Relaxed crystal structures

SmRh (Pm-3m), relaxed in r2SCAN:
{"group": "Pm-3m", "cell": {"a": 3.48}, "sites": [["Sm", "1a", 0, 0, 0], ["Rh", "1b", 0.5, 0.5, 0.5]]}

LaRh (P63/mmc), relaxed in r2SCAN:
{"group": "P6_3/mmc", "cell": {"a": 3.96, "c": 7.324}, "sites": [["La", "2a", 0, 0, 0], ["Rh", "2c", "1/3", "2/3", 0.25]]}

CaRh (Pm-3m), relaxed in r2SCAN:
{"group": "Pm-3m", "cell": {"a": 3.39}, "sites": [["Ca", "1a", 0, 0, 0], ["Rh", "1b", 0.5, 0.5, 0.5]]}

CaRh (Pnma), relaxed in r2SCAN:
{"group": "Pnma", "cell": {"a": 7.99, "b": 4.44, "c": 5.385}, "sites": [["Ca", "4c", 0.1805, 0.25, 0.0968], ["Rh", "4c", 0.0223, 0.25, 0.5801]]}

YRh (Pnma), relaxed in r2SCAN:
{"group": "Pnma", "cell": {"a": 6.953, "b": 4.303, "c": 5.6}, "sites": [["Y", "4c", 0.1812, 0.25, 0.1381], ["Rh", "4c", 0.0425, 0.25, 0.6594]]}
